Relaxed crystal structures

La5W2O12 (C2/m), relaxed in r2SCAN+U+rVV10:
{"group": "C2/m", "cell": {"a": 12.969, "b": 5.879, "c": 7.977, "beta": 107.92}, "sites": [["La", "2a", 0, 0, 0], ["La", "4i", 0.3106, 0, 0.1434], ["La", "4i", 0.3135, 0, 0.6709], ["W", "4h", 0, 0.2152, 0.5], ["O", "4i", 0.0018, 0, 0.6968], ["O", "4i", 0.4997, 0, 0.3345], ["O", "8j", 0.1571, 0.2512, 0.0797], ["O", "8j", 0.1557, 0.2504, 0.5755]]}

SnWO4 (P213), relaxed in r2SCAN+U+rVV10:
{"group": "P2_13", "cell": {"a": 7.235}, "sites": [["Sn", "4a", 0.845, 0.845, 0.845], ["W", "4a", 0.1625, 0.1625, 0.1625], ["O", "4a", 0.3034, 0.3034, 0.3034], ["O", "12b", 0.8703, 0.7799, 0.5518]]}

SnWO4 (P213), relaxed in PBEsol:
{"group": "P2_13", "cell": {"a": 7.308}, "sites": [["Sn", "4a", 0.841, 0.841, 0.841], ["W", "4a", 0.1656, 0.1656, 0.1656], ["O", "4a", 0.3056, 0.3056, 0.3056], ["O", "12b", 0.8653, 0.779, 0.5483]]}

Tl2W2O7 (P21/c), relaxed in r2SCAN+U+rVV10:
{"group": "P2_1/c", "cell": {"a": 3.904, "b": 14.019, "c": 6.017, "beta": 89.72}, "sites": [["Tl", "4e", 0.521, 0.1757, 0.6922], ["W", "4e", 0.0516, 0.0639, 0.2188], ["O", "2c", 0, 0, 0.5], ["O", "4e", 0.0028, 0.0796, 0.9109], ["O", "4e", 1.0047, 0.1829, 0.3093], ["O", "4e", 0.5115, 0.0541, 0.2217]]}

In2W2O7 (P21/c), relaxed in r2SCAN+U+rVV10:
{"group": "P2_1/c", "cell": {"a": 3.942, "b": 13.914, "c": 5.99, "beta": 90.31}, "sites": [["In", "4e", 0.6174, 0.1863, 0.7178], ["W", "4e", 0.0628, 0.0631, 0.2207], ["O", "2c", 0, 0, 0.5], ["O", "4e", -0.0068, 0.0802, 0.9097], ["O", "4e", 0.0061, 0.1834, 0.309], ["O", "4e", 0.5132, 0.0551, 0.2199]]}

Cs2W2O7 (P21/c), relaxed in r2SCAN+U+rVV10:
{"group": "P2_1/c", "cell": {"a": 3.981, "b": 15.013, "c": 6.095, "beta": 89.58}, "sites": [["Cs", "4e", 0.5128, 0.1751, 0.678], ["W", "4e", 0.0606, 0.0571, 0.2164], ["O", "2c", 0, 0, 0.5], ["O", "4e", 0.0081, 0.0727, 0.9131], ["O", "4e", 0.0047, 0.1695, 0.2962], ["O", "4e", 0.5087, 0.0494, 0.2234]]}

W3Sb2O12 (R32), relaxed in r2SCAN+U+rVV10:
{"group": "R32", "cell": {"a": 7.334, "c": 15.552}, "sites": [["Sb", "6c", 0, 0, 0.1459], ["W", "9d", 0.5301, 0, 0], ["O", "18f", 0.5335, 0.0786, 0.1158], ["O", "18f", 0.4179, 0.207, 0.9783]]}

W3Sb2O12 (P63), relaxed in r2SCAN+U+rVV10:
{"group": "P6_3", "cell": {"a": 7.324, "c": 12.047}, "sites": [["Sb", "2a", 0, 0, 0.0063], ["Sb", "2b", "1/3", "2/3", 0.4916], ["W", "6c", 0.2001, 0.3337, 0.249], ["O", "6c", 0.1969, 0.4044, 0.4042], ["O", "6c", 0.1234, 0.2584, 0.1015], ["O", "6c", 0.0864, 0.5386, 0.2253], ["O", "6c", 0.88, 0.1259, 0.2789]]}

Cs2W2O7 (P-1), relaxed in r2SCAN+U+rVV10:
{"group": "P-1", "cell": {"a": 3.976, "b": 7.701, "c": 6.072, "alpha": 93.9, "beta": 89.6, "gamma": 89.5}, "sites": [["Cs", "2i", 0.5084, 0.3458, 0.7162], ["W", "2i", 0.0583, 0.1125, 0.2264], ["O", "1b", 0, 0, 0.5], ["O", "2i", 0.0062, 0.1416, 0.9241], ["O", "2i", -0.0027, 0.3325, 0.322], ["O", "2i", 0.5072, 0.0974, 0.2324]]}

Tl2W2O7 (P-1), relaxed in r2SCAN+U+rVV10:
{"group": "P-1", "cell": {"a": 3.899, "b": 7.243, "c": 6.013, "alpha": 90.2, "beta": 89.71, "gamma": 89.76}, "sites": [["Tl", "2i", 0.517, 0.3393, 0.7066], ["W", "2i", 0.0487, 0.1252, 0.22], ["O", "1b", 0, 0, 0.5], ["O", "2i", 0.0026, 0.1536, 0.9113], ["O", "2i", -0.0001, 0.356, 0.3059], ["O", "2i", 0.5101, 0.1048, 0.223]]}

Bi2W3O12 (P63), relaxed in r2SCAN+U+rVV10:
{"group": "P6_3", "cell": {"a": 7.341, "c": 11.957}, "sites": [["Bi", "2a", 0, 0, 0.993], ["Bi", "2b", "1/3", "2/3", 0.5092], ["W", "6c", 0.1982, 0.3341, 0.2537], ["O", "6c", 0.1912, 0.3903, 0.4147], ["O", "6c", 0.1305, 0.2671, 0.107], ["O", "6c", 0.0864, 0.5376, 0.2356], ["O", "6c", 0.8813, 0.1248, 0.2854]]}

Cs2W2O7 (Cmce), relaxed in r2SCAN+U+rVV10:
{"group": "Cmce", "cell": {"a": 7.37, "b": 14.578, "c": 16.487}, "sites": [["Cs", "8d", 0.26, 0, 0], ["Cs", "8f", 0, 0.3395, 0.321], ["W", "8e", 0.25, 0.0929, 0.25], ["W", "8f", 0, 0.2315, 0.1017], ["O", "8f", 0, 0.3476, 0.0736], ["O", "8f", 0, 0.161, 0.0145], ["O", "8f", 0, 0.1199, 0.2773], ["O", "16g", 0.1957, 0.2096, 0.1646], ["O", "16g", 0.2048, 0.0169, 0.1712]]}

Cs2W2O7 (P21212), relaxed in r2SCAN+U+rVV10:
{"group": "P2_12_12", "cell": {"a": 15.065, "b": 6.123, "c": 3.941}, "sites": [["Cs", "4c", 0.1746, 0.679, 0.5082], ["W", "4c", 0.0578, 0.2174, 0.0411], ["O", "2b", 0, 0.5, -0.0114], ["O", "4c", 0.0731, 0.9158, -0.0036], ["O", "4c", 0.1698, 0.2973, -0.0061], ["O", "4c", 0.049, 0.225, 0.4971]]}
